Relaxed crystal structures

Rb2Fe5O9 (P-3m1), relaxed in r2SCAN:
{"group": "P-3m1", "cell": {"a": 5.89, "c": 7.127}, "sites": [["Rb", "2d", "1/3", "2/3", 0.5274], ["Fe", "3e", 0.5, 0, 0], ["Fe", "2c", 0, 0, 0.2419], ["O", "1b", 0, 0, 0.5], ["O", "2d", "1/3", "2/3", 0.1364], ["O", "6i", 0.828, 0.172, 0.1558]]}

Rb2Fe5O8 (C2), relaxed in r2SCAN:
{"group": "C2", "cell": {"a": 10.071, "b": 7.533, "c": 7.479, "beta": 119.11}, "sites": [["Rb", "4c", 0.2024, 0, 0.5362], ["Fe", "2a", 0, 0.3197, 0], ["Fe", "4c", 0.0406, 0.7288, 0.8728], ["Fe", "4c", 0.2216, 0.9856, 0.0784], ["O", "4c", 0.0683, 0.4812, 0.8535], ["O", "4c", 0.0945, 0.9404, 0.8037], ["O", "4c", 0.165, 0.1847, 0.1653], ["O", "4c", 0.1648, 0.78, 0.1765]]}

Rb2Mn5O8 (C2), relaxed in r2SCAN:
{"group": "C2", "cell": {"a": 8.155, "b": 7.992, "c": 7.307, "beta": 98.66}, "sites": [["Rb", "4c", 0.2151, 0, 0.4129], ["Mn", "2a", 0, 0.8307, 0], ["Mn", "4c", 0.1022, 0.2194, 0.8547], ["Mn", "4c", 0.1506, 0.4707, 0.1398], ["O", "4c", 0.0807, 0.456, 0.8434], ["O", "4c", 0.1117, 0.9814, 0.8268], ["O", "4c", 0.1322, 0.235, 0.1496], ["O", "4c", 0.1704, 0.7064, 0.1816]]}

Rb4Fe10O17 (P1), relaxed in r2SCAN:
{"group": "P1", "cell": {"a": 5.917, "b": 5.898, "c": 14.67, "alpha": 99.57, "beta": 83.63, "gamma": 120.03}, "sites": [["Rb", "1a", 0.02, 0.738, 0.416], ["Rb", "1a", 0.3192, 0.3916, 0.4831], ["Rb", "1a", 0.5908, 0.1363, 0.7888], ["Rb", "1a", 0.2638, 0.4548, 0.7404], ["Fe", "1a", -0.0746, 0.3619, 0.009], ["Fe", "1a", 0.4273, 0.3685, 0.0131], ["Fe", "1a", 0.4274, -0.1377, 0.0123], ["Fe", "1a", -0.0613, 0.8231, 0.8961], ["Fe", "1a", -0.084, -0.0923, 0.1361], ["Fe", "1a", 0.5489, 0.2729, 0.2217], ["Fe", "1a", 0.197, 0.5718, 0.1938], ["Fe", "1a", 0.6175, 0.8622, 0.3164], ["Fe", "1a", 0.6283, 0.0605, 0.5655], ["Fe", "1a", -0.0409, 0.7592, 0.6447], ["O", "1a", 0.5807, 0.2246, 0.0906], ["O", "1a", 0.5666, 0.7198, 0.0962], ["O", "1a", 0.0954, 0.2485, 0.0971], ["O", "1a", 0.0942, 0.7143, 0.0967], ["O", "1a", 0.2656, 0.5034, 0.94], ["O", "1a", 0.2708, 0.0082, 0.9425], ["O", "1a", 0.7609, 0.0086, 0.937], ["O", "1a", 0.7635, 0.5006, 0.9416], ["O", "1a", -0.0335, 0.7554, 0.7698], ["O", "1a", -0.0709, -0.0366, 0.2602], ["O", "1a", -0.1164, 0.4364, 0.2572], ["O", "1a", 0.4109, 0.4942, 0.2733], ["O", "1a", 0.3949, -0.0547, 0.2655], ["O", "1a", 0.6154, -0.076, 0.4427], ["O", "1a", 0.714, -0.1439, 0.6249], ["O", "1a", 0.8731, 0.4203, 0.585], ["O", "1a", 0.2944, 1.0077, 0.6054]]}

RbFe3O5 (P-1), relaxed in r2SCAN:
{"group": "P-1", "cell": {"a": 3.08, "b": 8.672, "c": 8.97, "alpha": 71.09, "beta": 80.99, "gamma": 82.37}, "sites": [["Rb", "2i", 0.2534, 0.3261, 0.1829], ["Fe", "1a", 0, 0, 0], ["Fe", "1g", 0, 0.5, 0.5], ["Fe", "2i", 0.2959, 0.9339, 0.3929], ["Fe", "2i", 0.488, 0.7182, 0.2136], ["O", "2i", 0.0008, 0.747, 0.3963], ["O", "2i", 0.0525, 0.7409, 0.075], ["O", "2i", 0.2363, 0.9211, 0.6207], ["O", "2i", 0.4159, 0.4991, 0.6527], ["O", "2i", 0.4347, 0.9708, 0.1544]]}

Rb4Fe10O17 (R3), relaxed in r2SCAN:
{"group": "R3", "cell": {"a": 5.199, "c": 48.623}, "sites": [["Rb", "3a", 0, 0, 0.4038], ["Rb", "3a", 0, 0, 0.7399], ["Rb", "3a", 0, 0, 0.5975], ["Rb", "3a", 0, 0, 0.26], ["Fe", "3a", 0, 0, 0.3331], ["Fe", "3a", 0, 0, 0.6676], ["Fe", "3a", 0, 0, 0.0337], ["Fe", "3a", 0, 0, 0.9669], ["Fe", "3a", 0, 0, 0.1114], ["Fe", "3a", 0, 0, 0.4731], ["Fe", "3a", 0, 0, 0.5293], ["Fe", "3a", 0, 0, 0.8136], ["Fe", "3a", 0, 0, 0.1848], ["Fe", "3a", 0, 0, 0.8892], ["O", "9b", 0.3461, 0, 0.0233], ["O", "9b", 0.6542, -0.0001, 0.9775], ["O", "3a", 0, 0, 0.0725], ["O", "9b", 0.6547, 0.0065, 0.1207], ["O", "9b", 0.6521, 0.6699, 0.1667], ["O", "9b", 0.3153, 0.3295, 0.2133], ["O", "3a", 0, 0, 0.9282]]}
